Relaxed structures from a DFT study of interstitial H in amorphous In-Ga-Zn oxide (In:Ga:Zn = 3:1:1)

They can include metastable forms and reference structures, such as a clean host or a free molecule. Learned potentials proposed many of the starting structures, and made any amorphous part.

A periodic cell (Ga14HIn42O98Zn14, charge +1), relaxed in r2SCAN:
169
Lattice="13.0071 0 0 0 13.0071 0 0 0 13.0071" pbc="T T T"
O 0.198 6.353 0.028
O 2.284 8.47 0.079
O 3.675 11.177 0.135
O 8.18 8.377 0.259
O 6.461 10.527 0.322
O 10.298 5.792 0.529
Ga 4.967 6.084 0.497
Ga 11.599 7.124 0.645
Zn 11.602 10.378 0.612
O 6.864 5.514 0.693
Zn 8.441 10.348 0.686
O 9.035 0.744 0.77
Ga 8.125 2.289 0.841
In 3.226 3.505 0.802
Ga 1.8 6.824 0.759
In 12.561 2.378 1.039
In 1.903 10.352 0.95
O 1.172 3.743 1.145
O 5.412 7.75 1.238
O 1.614 12.642 1.184
Ga 3.248 0.472 1.396
O 6.347 2.273 1.444
Ga 5.076 11.003 1.371
O 12.04 8.707 1.567
In 7.486 7.304 1.94
O 4.47 4.829 1.973
O 11.619 11.791 2.076
Zn 10.009 0.02 2.215
O 8.644 3.446 2.247
O 4.788 12.701 2.158
In 6.537 4.221 2.334
O 11.731 3.665 2.437
O 8.904 11.26 2.365
O 3.468 2.051 2.545
In 10.105 5.048 2.489
O 1.811 6.59 2.56
O 11.938 6.379 2.778
O 4.413 10.145 2.846
In 0.444 4.933 2.886
O 1.224 10.175 2.852
O 9.192 6.847 3.006
O 0.286 1.558 3.06
In 0.462 12.244 3.102
In 5.569 1.414 3.227
Ga 12.24 8.117 3.323
O 6.543 6.035 3.437
O 7.471 9.029 3.491
Zn 10.585 10.933 3.529
In 3.476 5.773 3.57
O 10.301 1.147 3.78
Ga 2.032 1.882 3.759
O 2.326 12.965 3.784
O 2.069 4.09 3.977
In 7.601 11.293 4.003
O 7.289 0.435 4.077
In 5.496 8.757 4.127
Zn 2.168 9.017 4.146
In 8.624 2.411 4.238
O 6.569 3.168 4.246
O 10.978 9.198 4.208
In 11.807 2.602 4.288
In 3.936 11.73 4.318
O 3.693 7.764 4.42
O 9.961 4.102 4.512
In 9.175 8.159 4.588
O 0.365 8.236 4.843
O 12.265 11.835 4.839
O 4.792 0.614 5.126
O 5.817 10.709 5.099
O 12.59 4.506 5.158
O 9.332 11.524 5.153
In 6.535 5.243 5.321
O 4.451 5.252 5.309
O 2.74 10.428 5.379
Zn 10.698 0.014 5.475
O 1.793 1.98 5.602
Ga 10.881 5.156 5.724
O 10.451 6.925 5.784
In 12.485 10.014 5.765
O 6.16 7.437 5.873
O 11.905 1.629 6.141
In 1.581 4.196 6.088
H 4.075 4.179 6.064
In 6.865 0.827 6.191
O 8.759 1.716 6.237
O 1.951 6.324 6.306
In 3.972 6.979 6.536
O 8.608 9.03 6.474
Zn 0.576 0.816 6.722
In 3.647 1.454 6.671
O 3.701 3.577 6.838
Ga 0.636 7.457 6.793
O 7.051 4.326 7.035
Zn 5.58 10.705 7.055
Ga 7.28 7.944 7.231
In 9.108 11.153 7.239
O 0.763 9.223 7.28
O 11.038 10.022 7.279
O 10.491 4.433 7.38
In 2.503 10.376 7.429
O 7.052 12.11 7.412
O 10.519 12.793 7.542
O 5.546 1.621 7.694
In 10.413 1.98 7.673
In 10.315 7.984 7.652
O 4.065 11.858 7.716
O 0.799 12.078 7.663
O 3.704 8.67 7.773
O 12.29 6.901 8
O 2.106 1.412 8.105
O 1.049 4.311 8.073
O 8.476 6.826 8.056
O 4.999 6.083 8.233
O 6.32 9.188 8.236
Zn 11.946 11.623 8.228
In 5.344 3.904 8.281
In 12.124 4.686 8.638
In 8.462 4.805 8.581
In 5.644 12.938 9.007
O 12.192 2.528 9.053
O 9.312 2.962 9.121
O 8.827 10.772 9.293
In 4.779 7.774 9.402
In 1.961 12.811 9.373
In 1.622 2.898 9.478
O 3.854 3.284 9.725
O 10.336 8.417 9.716
Ga 7.225 10.047 9.668
O 6.832 3.961 9.8
O 2.16 10.885 10.149
O 12.011 11.105 10.07
O 2.944 6.833 10.164
O 5.943 11.227 10.179
O 3.87 0.147 10.33
In 12.126 7.477 10.338
In 8.226 2.014 10.543
O 11.874 5.448 10.542
Zn 10.275 10.365 10.523
O 6.414 1.104 10.621
O 0.819 8.592 10.615
O 7.304 8.564 10.722
O 9.918 0.777 10.794
O 0.809 0.852 10.789
Ga 0.472 10.378 10.803
In 11.78 1.705 10.915
O 8.838 5.654 10.885
In 3.535 5.046 10.967
O 4.258 9.04 11.082
In 4.099 11.174 11.117
O 1.699 3.98 11.214
In 4.636 1.966 11.29
Ga 2.524 8.196 11.273
In 9.125 7.655 11.446
O 5.476 6.5 11.606
In 6.957 4.879 11.668
Zn 10.206 4.647 11.944
Zn 0.141 4.7 12.021
O 11.089 8.068 12.118
O 8.318 3.238 12.269
O 11.693 3.364 12.272
O 4.847 3.87 12.256
In 6.074 8.607 12.419
Zn 10.061 12.812 12.428
O 10.007 10.865 12.484
Zn 0.665 12.885 12.506
O 0.337 10.857 12.587
O 11.966 0.729 12.913
O 3.378 1.564 12.919
O 3.132 5.797 13.003

A periodic cell (Ga14HIn42O98Zn14, charge +1), relaxed in HSE06:
169
Lattice="13.0071 0 0 0 13.0071 0 0 0 13.0071" pbc="T T T"
O 3.168 5.799 0.036
O 0.235 6.328 0.057
O 2.296 8.48 0.059
O 3.682 11.181 0.117
O 8.19 8.358 0.273
O 6.451 10.505 0.313
Ga 5.009 6.061 0.541
O 10.359 5.77 0.559
Ga 11.63 7.113 0.623
Zn 11.593 10.352 0.616
O 6.896 5.491 0.724
Zn 8.43 10.345 0.681
O 9.001 0.715 0.776
In 3.256 3.489 0.83
Ga 1.834 6.841 0.757
Ga 8.106 2.264 0.853
In 1.92 10.356 0.933
In 12.568 2.389 1.039
O 1.196 3.723 1.117
O 5.443 7.738 1.245
O 1.624 12.628 1.199
Ga 3.252 0.469 1.371
Ga 5.077 11.009 1.356
O 6.341 2.258 1.485
O 12.019 8.673 1.578
O 4.486 4.807 2.001
In 7.5 7.293 1.952
O 11.607 11.769 2.076
Zn 9.997 0.011 2.22
O 8.653 3.425 2.248
O 4.774 12.7 2.153
O 11.752 3.658 2.44
In 6.559 4.202 2.351
O 8.884 11.246 2.38
In 10.118 5.032 2.501
O 1.822 6.6 2.549
O 3.431 2.018 2.562
In 0.46 4.933 2.827
O 11.946 6.342 2.824
O 1.24 10.171 2.818
O 4.438 10.158 2.838
O 9.18 6.81 3.029
O 0.273 1.542 3.069
In 0.445 12.203 3.1
In 5.563 1.401 3.244
Ga 12.213 8.08 3.332
O 6.546 6.015 3.434
O 7.47 9.004 3.504
Zn 10.565 10.902 3.519
In 3.471 5.776 3.56
O 10.292 1.147 3.778
Ga 2.01 1.798 3.773
O 2.278 12.917 3.839
O 2.044 4.153 3.969
In 7.601 11.285 4.017
O 7.263 0.413 4.097
In 5.493 8.771 4.12
Zn 2.152 9.019 4.143
In 8.623 2.406 4.244
O 6.575 3.153 4.248
O 10.941 9.161 4.197
In 11.799 2.597 4.291
In 3.936 11.729 4.301
O 3.702 7.765 4.394
O 9.963 4.085 4.515
In 9.15 8.129 4.601
O 0.345 8.247 4.836
O 12.238 11.782 4.816
O 4.756 0.616 5.113
O 5.824 10.71 5.086
O 12.552 4.475 5.193
O 9.319 11.503 5.162
O 4.415 5.257 5.312
In 6.49 5.252 5.305
O 2.78 10.415 5.36
Zn 10.701 13.002 5.462
O 1.81 2.019 5.607
Ga 10.859 5.145 5.739
In 12.414 9.971 5.743
O 10.424 6.913 5.8
O 6.147 7.447 5.859
In 1.539 4.251 6.033
O 11.888 1.611 6.133
H 4.033 4.211 6.118
In 6.867 0.816 6.193
O 8.752 1.695 6.221
O 1.933 6.358 6.334
In 3.953 7.01 6.496
O 8.586 9.007 6.482
In 3.658 1.506 6.655
Zn 0.576 0.887 6.768
Ga 0.632 7.493 6.835
O 3.684 3.617 6.895
O 7.035 4.352 7.002
Zn 5.576 10.718 7.045
Ga 7.252 7.929 7.239
In 9.102 11.135 7.237
O 0.748 9.275 7.25
O 11.015 9.994 7.277
O 10.451 4.491 7.417
In 2.478 10.438 7.387
O 7.046 12.111 7.409
O 10.516 12.754 7.531
O 5.542 1.62 7.661
In 10.383 1.911 7.682
In 10.279 7.965 7.661
O 3.646 8.701 7.72
O 4.067 11.846 7.722
O 0.819 12.138 7.699
O 0.983 4.308 8.007
O 12.285 6.93 8.02
O 2.148 1.456 8.14
O 8.447 6.822 8.071
O 4.993 6.152 8.191
O 6.294 9.177 8.25
Zn 11.965 11.598 8.215
In 5.379 3.987 8.272
In 8.455 4.792 8.537
In 12.088 4.628 8.657
O 12.056 2.5 9.013
O 9.174 2.894 9.023
In 5.619 12.955 8.988
In 4.711 7.847 9.321
O 8.805 10.762 9.277
In 1.876 3.087 9.358
In 1.936 12.869 9.424
O 3.97 3.359 9.743
O 10.325 8.405 9.716
Ga 7.202 10.055 9.674
O 6.832 4.097 9.79
O 12.013 11.058 10.051
O 2.981 6.837 10.179
O 2.154 10.93 10.181
O 5.929 11.252 10.164
O 3.871 0.177 10.332
In 12.13 7.488 10.288
O 11.929 5.457 10.532
Zn 10.262 10.372 10.505
O 6.415 1.138 10.568
In 8.255 1.982 10.557
O 0.829 8.593 10.601
O 0.743 0.766 10.845
O 9.953 0.793 10.806
O 7.329 8.601 10.757
Ga 0.479 10.379 10.805
In 11.825 1.701 10.908
O 8.895 5.664 10.946
In 3.652 5.105 11.037
O 1.788 4.03 11.143
O 4.267 9.05 11.054
In 4.096 11.189 11.1
In 4.675 1.975 11.308
Ga 2.533 8.211 11.258
In 9.136 7.672 11.453
In 7.027 4.888 11.693
O 5.498 6.463 11.668
Zn 10.351 4.732 11.914
Zn 0.235 4.691 12.005
O 11.115 8.028 12.092
O 11.769 3.367 12.241
O 8.239 3.176 12.268
O 4.859 3.846 12.304
In 6.081 8.581 12.422
Zn 10.068 12.821 12.439
O 10.003 10.861 12.48
O 0.329 10.822 12.598
Zn 0.601 12.841 12.556
O 3.411 1.57 12.921
O 11.939 0.751 12.96

A periodic cell (Ga14In42O98Zn14), relaxed in r2SCAN:
168
Lattice="13.0071 0 0 0 13.0071 0 0 0 13.0071" pbc="T T T"
O 11.803 0.718 0.002
O 3.148 5.803 0.03
O 2.283 8.502 0.023
O 3.651 11.252 0.224
O 8.158 8.357 0.279
O 6.419 10.512 0.324
O 10.317 5.737 0.484
Ga 4.999 6.011 0.523
Ga 11.63 7.065 0.629
Zn 11.519 10.332 0.615
O 6.915 5.498 0.732
Ga 1.796 6.851 0.699
Zn 8.403 10.338 0.69
O 8.912 0.643 0.778
Ga 8.059 2.217 0.847
In 3.243 3.447 0.899
In 12.573 2.372 0.981
O 1.171 3.749 0.983
In 1.856 10.328 0.958
O 5.391 7.709 1.238
O 1.562 12.594 1.239
Ga 3.237 0.374 1.365
Ga 5.068 10.971 1.423
O 6.29 2.247 1.469
O 12.053 8.685 1.519
O 4.487 4.792 1.991
In 7.442 7.292 1.97
O 11.593 11.754 2.076
Zn 10.027 0.014 2.179
O 8.619 3.377 2.243
O 4.769 12.661 2.225
O 11.738 3.661 2.352
In 6.553 4.2 2.353
In 10.082 4.993 2.434
O 8.88 11.228 2.369
O 1.79 6.655 2.506
O 3.421 1.963 2.56
O 11.909 6.385 2.658
In 0.429 4.958 2.867
O 1.18 10.125 2.864
O 4.403 10.101 2.876
O 9.108 6.732 3.038
O 0.287 1.546 3.055
In 0.426 12.198 3.133
In 5.522 1.405 3.257
Ga 12.26 8.104 3.266
In 3.518 5.865 3.497
O 6.383 6.04 3.456
O 7.467 8.992 3.496
Zn 10.554 10.912 3.535
O 10.302 1.122 3.768
Ga 2.017 1.759 3.801
O 2.121 4.176 3.805
O 2.275 12.886 3.863
In 7.601 11.287 4.011
O 7.263 0.428 4.076
In 8.614 2.374 4.247
In 11.803 2.631 4.23
In 5.496 8.751 4.163
Zn 2.138 9.014 4.168
O 10.959 9.147 4.155
O 6.536 3.163 4.253
O 3.669 7.788 4.439
In 3.935 11.711 4.351
O 9.954 4.069 4.468
In 9.172 8.101 4.578
O 0.346 8.146 4.81
O 12.215 11.732 4.814
O 12.595 4.561 4.989
O 4.76 0.61 5.149
O 5.826 10.707 5.111
O 9.33 11.516 5.149
In 6.315 5.178 5.321
O 4.22 5.236 5.364
O 2.758 10.396 5.398
Zn 10.793 12.993 5.463
O 1.916 2.105 5.601
Ga 10.916 5.136 5.66
In 12.422 9.918 5.742
O 10.469 6.91 5.774
In 2.083 4.302 5.918
O 6.112 7.429 5.876
O 11.814 1.704 6.093
In 6.806 0.771 6.186
O 8.67 1.706 6.247
O 8.591 8.995 6.446
O 1.969 6.337 6.512
In 3.957 7.045 6.56
In 3.6 1.359 6.766
Ga 0.569 7.408 6.789
O 7.065 4.355 6.996
Zn 5.531 10.703 7.077
Zn 0.388 1.906 7.163
Ga 7.262 7.921 7.218
O 0.729 9.165 7.215
In 9.112 11.129 7.227
O 3.562 3.5 7.293
O 10.469 4.449 7.326
O 11.017 9.979 7.286
In 2.423 10.44 7.437
O 7.053 12.078 7.42
O 10.549 12.739 7.505
In 10.291 1.906 7.635
O 0.811 3.932 7.614
O 5.561 1.618 7.701
In 10.3 7.945 7.655
O 4.073 11.963 7.668
O 3.736 8.802 7.76
O 12.27 6.826 8.017
O 0.92 11.843 7.969
O 8.461 6.834 8.07
O 2.022 1.411 8.219
O 5.046 6.161 8.231
O 6.34 9.191 8.237
Zn 12.013 11.595 8.214
In 5.419 3.937 8.253
In 8.499 4.812 8.538
In 12.113 4.568 8.592
O 12.065 2.354 8.873
In 2.236 3.329 9.033
In 5.628 12.952 9.02
O 9.322 2.977 9.109
O 8.824 10.761 9.284
In 4.805 7.874 9.37
In 1.896 12.848 9.544
O 10.332 8.386 9.717
Ga 7.224 10.055 9.677
O 6.906 3.999 9.793
O 4.156 3.381 9.898
O 11.966 11.094 10.089
O 3.019 6.919 10.16
O 5.935 11.234 10.175
In 12.132 7.432 10.318
O 3.879 0.185 10.366
O 2.184 10.899 10.429
In 8.231 2.037 10.528
O 11.884 5.388 10.472
Zn 10.26 10.335 10.512
O 6.443 1.083 10.65
O 0.793 8.61 10.551
O 7.299 8.566 10.735
O 9.902 0.773 10.772
In 11.805 1.633 10.835
O 1.753 4.224 10.811
Ga 0.433 10.393 10.832
O 8.892 5.649 10.896
O 0.648 0.648 10.965
In 3.671 5.159 11.056
O 4.314 9.082 11.112
Ga 2.522 8.314 11.202
In 4.139 11.228 11.212
In 4.721 1.966 11.404
In 9.124 7.654 11.46
O 5.511 6.439 11.643
In 7.041 4.868 11.691
Zn 10.373 4.692 11.841
Zn 0.286 4.632 11.944
O 11.799 3.323 12.15
O 11.095 8.013 12.106
O 8.255 3.174 12.293
O 4.865 3.87 12.411
In 6.06 8.576 12.43
Zn 9.99 12.805 12.407
O 9.947 10.842 12.475
O 0.239 10.771 12.644
Zn 0.45 12.768 12.652
O 3.388 1.524 12.944
O 0.223 6.336 12.932

A periodic cell (Ga14In42O98Zn14), relaxed in HSE06:
168
Lattice="13.0071 0 0 0 13.0071 0 0 0 13.0071" pbc="T T T"
O 11.836 0.756 0.01
O 3.161 5.822 0.038
O 2.272 8.505 0.024
O 3.664 11.228 0.206
O 8.166 8.343 0.291
O 6.418 10.498 0.322
O 10.348 5.726 0.509
Ga 5.013 6 0.527
Ga 11.64 7.063 0.625
Zn 11.526 10.338 0.618
O 6.916 5.477 0.737
Ga 1.804 6.853 0.71
Zn 8.399 10.338 0.688
O 8.924 0.656 0.784
Ga 8.049 2.216 0.854
In 3.251 3.443 0.916
In 1.869 10.342 0.934
In 12.58 2.404 0.984
O 1.19 3.743 1.019
O 5.416 7.697 1.229
O 1.577 12.599 1.232
Ga 3.236 0.394 1.373
Ga 5.073 10.982 1.411
O 6.291 2.237 1.499
O 12.02 8.675 1.529
O 4.484 4.796 2.003
In 7.449 7.277 1.971
O 11.584 11.756 2.083
Zn 10.008 0.015 2.2
O 8.618 3.374 2.245
O 4.763 12.671 2.212
O 11.741 3.658 2.368
In 6.551 4.188 2.355
In 10.082 4.988 2.444
O 8.863 11.227 2.385
O 1.786 6.655 2.508
O 3.406 1.96 2.581
O 11.913 6.371 2.675
O 1.205 10.141 2.829
In 0.424 4.96 2.888
O 4.443 10.125 2.881
O 9.113 6.726 3.037
O 0.279 1.541 3.076
In 0.423 12.179 3.119
In 5.523 1.395 3.271
Ga 12.23 8.086 3.269
In 3.5 5.87 3.492
O 6.422 6.008 3.455
O 7.465 8.97 3.507
Zn 10.543 10.891 3.527
O 10.29 1.126 3.784
Ga 2.003 1.718 3.814
O 2.107 4.225 3.838
O 2.26 12.862 3.867
In 7.605 11.286 4.03
O 7.246 0.414 4.098
In 11.793 2.625 4.237
O 6.535 3.148 4.249
In 5.5 8.768 4.169
Zn 2.135 9.022 4.152
O 10.932 9.127 4.155
In 8.607 2.377 4.255
In 3.941 11.714 4.34
O 3.684 7.791 4.414
O 9.939 4.063 4.472
In 9.152 8.083 4.584
O 0.333 8.164 4.791
O 12.218 11.707 4.801
O 12.562 4.544 5
O 4.741 0.604 5.148
O 5.842 10.709 5.11
O 9.328 11.501 5.16
In 6.295 5.171 5.305
O 4.215 5.251 5.353
O 2.795 10.388 5.382
Zn 10.806 12.978 5.459
O 1.937 2.121 5.6
Ga 10.895 5.13 5.663
In 12.385 9.897 5.725
O 10.443 6.901 5.78
In 2.095 4.317 5.929
O 6.106 7.433 5.869
O 11.813 1.703 6.102
In 6.811 0.769 6.197
O 8.667 1.7 6.239
O 1.967 6.351 6.501
In 3.956 7.056 6.531
O 8.579 8.974 6.456
In 3.612 1.399 6.758
Ga 0.577 7.426 6.792
O 7.027 4.358 6.979
Zn 5.552 10.718 7.076
Zn 0.394 1.931 7.164
Ga 7.244 7.907 7.227
O 0.727 9.188 7.177
In 9.119 11.12 7.23
O 3.571 3.523 7.299
O 10.463 4.479 7.347
O 11.008 9.957 7.277
In 2.427 10.448 7.402
O 7.063 12.084 7.423
O 10.561 12.719 7.502
In 10.29 1.866 7.635
O 0.826 3.94 7.627
O 5.548 1.6 7.686
In 10.275 7.932 7.654
O 3.691 8.784 7.743
O 4.082 11.927 7.692
O 12.274 6.844 8.003
O 0.944 11.838 7.978
O 8.447 6.812 8.064
O 2.041 1.423 8.218
O 5.033 6.189 8.209
Zn 12.033 11.564 8.212
In 5.412 3.988 8.267
O 6.32 9.173 8.252
In 8.484 4.785 8.483
In 12.118 4.581 8.576
O 12.034 2.384 8.878
O 9.229 2.92 9.033
In 2.255 3.333 9.033
In 5.61 12.955 9.018
In 4.748 7.885 9.339
O 8.812 10.749 9.271
In 1.909 12.851 9.536
O 10.327 8.372 9.708
Ga 7.21 10.055 9.679
O 6.906 4.074 9.78
O 4.168 3.396 9.899
O 11.972 11.051 10.078
O 3.024 6.901 10.182
O 5.933 11.246 10.177
In 12.129 7.452 10.294
O 3.879 0.185 10.371
O 11.923 5.41 10.446
In 8.234 2.025 10.532
Zn 10.25 10.342 10.505
O 2.181 10.922 10.451
O 6.428 1.114 10.617
O 0.801 8.606 10.554
O 9.926 0.811 10.791
In 11.826 1.657 10.839
O 1.778 4.21 10.808
O 7.33 8.599 10.767
Ga 0.443 10.39 10.836
O 0.634 0.631 10.935
O 8.917 5.661 10.942
In 3.679 5.153 11.081
O 4.313 9.071 11.095
Ga 2.524 8.297 11.215
In 4.137 11.219 11.198
In 4.716 1.972 11.402
In 9.13 7.662 11.469
In 7.071 4.888 11.689
O 5.524 6.421 11.659
Zn 10.429 4.741 11.84
Zn 0.311 4.655 11.921
O 11.829 3.342 12.139
O 11.102 7.987 12.09
O 8.188 3.144 12.284
O 4.83 3.858 12.426
In 6.07 8.564 12.43
Zn 10.01 12.827 12.418
O 9.95 10.855 12.476
O 0.244 10.777 12.644
Zn 0.46 12.778 12.645
O 0.235 6.332 12.948
O 3.405 1.531 12.954

A periodic cell (Ga14HIn42O98Zn14, charge +1), relaxed in r2SCAN:
169
Lattice="13.0071 0 0 0 13.0071 0 0 0 13.0071" pbc="T T T"
O 3.181 5.817 0.029
O 2.271 8.502 0.01
O 8.128 8.297 0.241
O 6.325 10.483 0.205
O 3.606 11.271 0.228
O 11.753 0.798 0.286
O 10.335 5.721 0.47
Ga 5.018 5.99 0.544
Zn 8.296 10.239 0.52
Ga 11.634 7.065 0.606
Zn 11.46 10.303 0.579
O 6.936 5.469 0.74
Ga 1.81 6.839 0.694
O 8.942 0.546 0.938
Ga 8.074 2.153 0.866
In 3.291 3.428 0.908
In 1.805 10.321 0.926
In 12.712 2.506 0.965
O 1.256 3.854 1.007
O 5.405 7.691 1.251
O 1.533 12.586 1.256
Ga 3.23 0.344 1.356
Ga 5.045 10.948 1.395
O 6.31 2.212 1.479
O 12.046 8.697 1.47
H 8.551 12.215 1.827
Zn 10.664 0.437 1.95
O 4.516 4.775 2.005
In 7.451 7.269 1.96
O 11.575 11.698 2.084
O 8.658 3.346 2.222
O 8.549 11.287 2.197
O 4.776 12.641 2.207
O 11.791 3.713 2.36
In 6.584 4.173 2.36
In 10.1 5.002 2.427
O 1.817 6.687 2.505
O 3.434 1.95 2.561
O 11.913 6.431 2.639
O 1.156 10.095 2.844
In 0.442 5.037 2.929
O 4.424 10.084 2.866
O 9.132 6.755 3.015
O 0.317 1.567 3.058
Ga 12.241 8.164 3.23
In 0.468 12.163 3.158
In 5.516 1.385 3.26
In 3.533 5.858 3.494
O 6.415 6.026 3.457
O 7.488 9.032 3.482
Zn 10.533 11.053 3.553
O 10.399 1.165 3.727
Ga 2.038 1.75 3.812
O 2.127 4.197 3.827
O 2.3 12.881 3.857
O 7.267 0.41 4.067
In 5.51 8.715 4.129
Zn 2.13 8.991 4.149
O 10.934 9.226 4.089
In 7.522 11.273 4.066
In 8.652 2.35 4.203
In 11.862 2.688 4.241
O 6.567 3.145 4.255
O 3.673 7.785 4.428
In 3.937 11.686 4.351
O 9.955 4.085 4.452
In 9.184 8.135 4.552
O 0.315 8.16 4.792
O 12.228 11.767 4.819
O 12.588 4.619 5.006
O 4.768 0.596 5.147
O 5.777 10.658 5.129
O 9.321 11.528 5.065
In 6.339 5.163 5.322
O 4.242 5.234 5.364
O 2.68 10.416 5.367
Zn 10.825 0.037 5.457
O 1.941 2.095 5.613
Ga 10.891 5.167 5.646
In 12.407 9.928 5.718
O 10.471 6.947 5.75
In 2.143 4.305 5.931
O 6.125 7.42 5.854
O 11.842 1.734 6.091
In 6.812 0.797 6.174
O 8.704 1.689 6.198
O 8.58 9.019 6.425
O 1.98 6.358 6.493
In 3.969 7.061 6.535
In 3.601 1.306 6.788
Ga 0.571 7.423 6.762
O 7.08 4.352 7.012
Zn 5.489 10.678 7.09
Zn 0.415 1.914 7.165
Ga 7.266 7.923 7.199
O 0.706 9.182 7.205
In 9.097 11.148 7.192
O 3.589 3.473 7.294
O 10.461 4.463 7.314
O 10.997 10.005 7.257
In 2.385 10.48 7.411
O 7.05 12.066 7.364
O 10.533 12.758 7.471
In 10.298 1.951 7.595
O 0.841 3.946 7.604
In 10.295 7.965 7.629
O 4.05 12.006 7.623
O 5.58 1.617 7.704
O 3.745 8.862 7.704
O 12.271 6.839 7.993
O 0.902 11.874 8.005
O 8.469 6.841 8.054
O 5.039 6.175 8.216
O 6.335 9.177 8.224
Zn 11.994 11.61 8.197
O 2.018 1.418 8.258
In 5.431 3.939 8.251
In 12.134 4.603 8.543
In 8.512 4.823 8.553
O 12.069 2.382 8.847
In 2.264 3.348 9.026
In 5.61 12.948 9.003
O 9.342 2.972 9.111
In 4.763 7.903 9.322
O 8.802 10.788 9.262
In 1.836 12.886 9.612
O 10.321 8.388 9.689
Ga 7.213 10.055 9.656
O 6.923 3.968 9.806
O 4.18 3.393 9.903
O 3.01 6.913 10.147
O 11.936 11.101 10.073
O 5.889 11.214 10.117
In 12.128 7.452 10.291
O 3.859 0.188 10.364
O 11.89 5.402 10.438
In 8.183 2.058 10.489
O 0.782 8.636 10.533
Zn 10.241 10.319 10.457
O 2.152 10.948 10.474
O 6.435 1.044 10.658
O 7.303 8.579 10.724
O 9.881 0.81 10.843
In 11.754 1.694 10.791
O 1.785 4.214 10.816
Ga 0.405 10.416 10.828
O 8.892 5.612 10.882
O 0.527 0.642 11.039
In 3.695 5.166 11.061
O 4.282 9.079 11.084
Ga 2.499 8.303 11.191
In 4.131 11.229 11.221
In 4.711 1.951 11.399
In 9.109 7.628 11.413
In 7.049 4.821 11.718
O 5.53 6.414 11.656
Zn 10.403 4.702 11.823
Zn 0.297 4.696 11.867
O 11.846 3.334 12.129
O 11.07 8.003 12.08
O 8.254 3.102 12.31
O 4.891 3.849 12.416
In 6.009 8.511 12.386
O 9.882 10.824 12.447
Zn 9.832 12.761 12.384
O 0.172 10.792 12.639
Zn 0.336 12.784 12.733
O 3.374 1.511 12.944
O 0.235 6.361 12.898
